Relaxed crystal structures

Al2IrO6 (P-31m), relaxed in r2SCAN+rVV10:
{"group": "P-31m", "cell": {"a": 5.033, "c": 4.376}, "sites": [["Ir", "1a", 0, 0, 0], ["Al", "2c", "1/3", "2/3", 0], ["O", "6k", 0.3384, 0, 0.2115]]}

Co2IrO6 (P-31m), relaxed in r2SCAN+rVV10:
{"group": "P-31m", "cell": {"a": 4.985, "c": 4.282}, "sites": [["Ir", "1a", 0, 0, 0], ["Co", "2c", "1/3", "2/3", 0], ["O", "6k", 0.3428, 0, 0.2201]]}

IrO2 (P-3m1), relaxed in r2SCAN+rVV10:
{"group": "P-3m1", "cell": {"a": 3.116, "c": 4.078}, "sites": [["Ir", "1a", 0, 0, 0], ["O", "2d", "1/3", "2/3", 0.2184]]}

IrSi2O6 (P-1), relaxed in r2SCAN+rVV10:
{"group": "P-1", "cell": {"a": 5.291, "b": 5.273, "c": 9.297, "alpha": 93.66, "beta": 96.55, "gamma": 60.15}, "sites": [["Ir", "2i", 0.3194, 0.3405, -0.0001], ["Si", "2i", 0.7221, -0.0093, 0.2964], ["Si", "2i", 0.3923, 0.6556, 0.297], ["O", "2i", 0.6741, 0, 0.1182], ["O", "2i", 0.3719, 0.6502, 0.1187], ["O", "2i", 0.0218, 0.3776, 0.1136], ["O", "2i", 0.5697, 0.8225, 0.3548], ["O", "2i", 0.5675, 0.3235, 0.3554], ["O", "2i", 0.0669, 0.8232, 0.3483]]}

IrSi2O6 (P-1), no spin, relaxed in r2SCAN+rVV10:
{"group": "P-1", "cell": {"a": 5.214, "b": 5.197, "c": 9.425, "alpha": 96.55, "beta": 100.78, "gamma": 61.32}, "sites": [["Ir", "2i", 0.3239, 0.3478, 0.0013], ["Si", "2i", 0.7507, 0.0065, 0.2978], ["Si", "2i", 0.4177, 0.6746, 0.3005], ["O", "2i", 0.6814, -0.0004, 0.1194], ["O", "2i", 0.3688, 0.6741, 0.1231], ["O", "2i", 0.0401, 0.3665, 0.1082], ["O", "2i", 0.6317, 0.8164, 0.3617], ["O", "2i", 0.5752, 0.3418, 0.3535], ["O", "2i", 0.1006, 0.8686, 0.3526]]}

Pt2IrO6 (P-31m), relaxed in r2SCAN+rVV10:
{"group": "P-31m", "cell": {"a": 5.408, "c": 4.058}, "sites": [["Ir", "1a", 0, 0, 0], ["Pt", "2c", "1/3", "2/3", 0], ["O", "6k", 0.3321, 0, 0.2259]]}

MgIr2Si4O12 (P-1), relaxed in r2SCAN+rVV10:
{"group": "P-1", "cell": {"a": 5.318, "b": 5.299, "c": 9.251, "alpha": 92.35, "beta": 93.81, "gamma": 60.11}, "sites": [["Mg", "1a", 0, 0, 0], ["Ir", "2i", 0.3249, 0.3375, -0.0001], ["Si", "2i", 0.6996, -0.0079, 0.2989], ["Si", "2i", 0.3639, 0.6598, 0.2991], ["O", "2i", 0.6866, -0.005, 0.1198], ["O", "2i", 0.3391, 0.668, 0.1199], ["O", "2i", 0.0117, 0.3389, 0.1086], ["O", "2i", 0.522, 0.843, 0.3527], ["O", "2i", 0.5532, 0.3274, 0.3537], ["O", "2i", 0.0376, 0.8132, 0.3551]]}

KMgAlIrO6 (P312), relaxed in r2SCAN+rVV10:
{"group": "P312", "cell": {"a": 5.071, "c": 6.338}, "sites": [["Ir", "1a", 0, 0, 0], ["Mg", "1c", "1/3", "2/3", 0], ["Al", "1e", "2/3", "1/3", 0], ["K", "1d", "1/3", "2/3", 0.5], ["O", "6l", 0.3369, 0.0204, 0.1578]]}

K3Mg3Al5Ir4O24 (P312), relaxed in r2SCAN+rVV10:
{"group": "P312", "cell": {"a": 10.112, "c": 6.366}, "sites": [["Ir", "1a", 0, 0, 0], ["Ir", "3j", 0.5005, 0.4995, 0], ["Mg", "3j", 0.1667, 0.8333, 0], ["K", "3k", 0.1662, 0.8338, 0.5], ["Al", "1e", "2/3", "1/3", 0], ["Al", "1c", "1/3", "2/3", 0], ["Al", "3j", 0.833, 0.167, 0], ["O", "6l", 0.1692, 0.0108, 0.1578], ["O", "6l", 0.669, 0.0093, 0.154], ["O", "6l", 0.1674, 0.5099, 0.1579], ["O", "6l", 0.6688, 0.5, 0.1478]]}

K3Mg3Co5Ir4O24 (P312), relaxed in r2SCAN+rVV10:
{"group": "P312", "cell": {"a": 10.073, "c": 6.368}, "sites": [["Ir", "1a", 0, 0, 0], ["Ir", "3j", 0.5006, 0.4994, 0], ["Mg", "3j", 0.1666, 0.8334, 0], ["K", "3k", 0.1668, 0.8332, 0.5], ["Co", "1e", "2/3", "1/3", 0], ["Co", "1c", "1/3", "2/3", 0], ["Co", "3j", 0.8317, 0.1683, 0], ["O", "6l", 0.1719, 0.0132, 0.1577], ["O", "6l", 0.6698, 0.0118, 0.1562], ["O", "6l", 0.1723, 0.512, 0.1578], ["O", "6l", 0.6722, 0.5, 0.1484]]}

K3Mg3Co5Te4O24 (P312), no spin, relaxed in r2SCAN+rVV10:
{"group": "P312", "cell": {"a": 10.108, "c": 6.414}, "sites": [["Te", "1a", 0, 0, 0], ["Te", "3j", 0.5007, 0.4993, 0], ["Mg", "3j", 0.1665, 0.8335, 0], ["K", "3k", 0.1653, 0.8347, 0.5], ["Co", "1e", "2/3", "1/3", 0], ["Co", "1c", "1/3", "2/3", 0], ["Co", "3j", 0.8323, 0.1677, 0], ["O", "6l", 0.1686, 0.0105, 0.1594], ["O", "6l", 0.6679, 0.0093, 0.1569], ["O", "6l", 0.1663, 0.5089, 0.1603], ["O", "6l", 0.6708, 0.5002, 0.1511]]}

KAl2IrO6 (P312), relaxed in r2SCAN+rVV10:
{"group": "P312", "cell": {"a": 5.004, "c": 6.411}, "sites": [["Ir", "1a", 0, 0, 0], ["Al", "1c", "1/3", "2/3", 0], ["Al", "1e", "2/3", "1/3", 0], ["K", "1d", "1/3", "2/3", 0.5], ["O", "6l", 0.3424, -0.0007, 0.1515]]}

NaMgAlIrO6 (P312), relaxed in r2SCAN+rVV10:
{"group": "P312", "cell": {"a": 5.05, "c": 5.619}, "sites": [["Ir", "1a", 0, 0, 0], ["Mg", "1c", "1/3", "2/3", 0], ["Al", "1e", "2/3", "1/3", 0], ["Na", "1d", "1/3", "2/3", 0.5], ["O", "6l", 0.3371, 0.0183, 0.1786]]}

NaMgAlIrO6 (C2), relaxed in r2SCAN+rVV10:
{"group": "C2", "cell": {"a": 5.081, "b": 8.792, "c": 5.759, "beta": 106.83}, "sites": [["Ir", "2a", 0, 0, 0], ["Mg", "2a", 0, 0.3377, 0], ["Al", "2a", 0, 0.6676, 0], ["Na", "2b", 0, 0.1775, 0.5], ["O", "4c", 0.7345, 0.0143, 0.1821], ["O", "4c", 0.2337, 0.1579, 0.1829], ["O", "4c", 0.2083, 0.8302, 0.179]]}

LiMgAlIrO6 (C2), relaxed in r2SCAN:
{"group": "C2", "cell": {"a": 5.094, "b": 8.795, "c": 5.19, "beta": 109.76}, "sites": [["Ir", "2a", 0, 0, 0], ["Mg", "2a", 0, 0.3396, 0], ["Al", "2a", 0, 0.6685, 0], ["Li", "2b", 0, 0.1694, 0.5], ["O", "4c", 0.7467, 0.0171, 0.2059], ["O", "4c", 0.2403, 0.1576, 0.208], ["O", "4c", 0.2207, 0.829, 0.2004]]}

NaMgAlIrO6 (R3), relaxed in r2SCAN+rVV10:
{"group": "R3", "cell": {"a": 5.052, "c": 14.206}, "sites": [["Ir", "3a", 0, 0, 0.16], ["Na", "3a", 0, 0, 0.3651], ["Mg", "3a", 0, 0, 0.6439], ["Al", "3a", 0, 0, 0.8454], ["O", "9b", 0.3261, 0.0132, 0.2396], ["O", "9b", 0.6834, 0.943, 0.7567]]}

NaMgAlIrO6 (R3), relaxed in r2SCAN+rVV10:
{"group": "R3", "cell": {"a": 5.149, "c": 13.03}, "sites": [["Ir", "3a", 0, 0, 0], ["Na", "3a", 0, 0, 0.2644], ["Al", "3a", 0, 0, 0.5006], ["Mg", "3a", 0, 0, 0.7858], ["O", "9b", 0.0544, 0.3363, 0.0813], ["O", "9b", 0.6582, 0.9107, 0.5753]]}
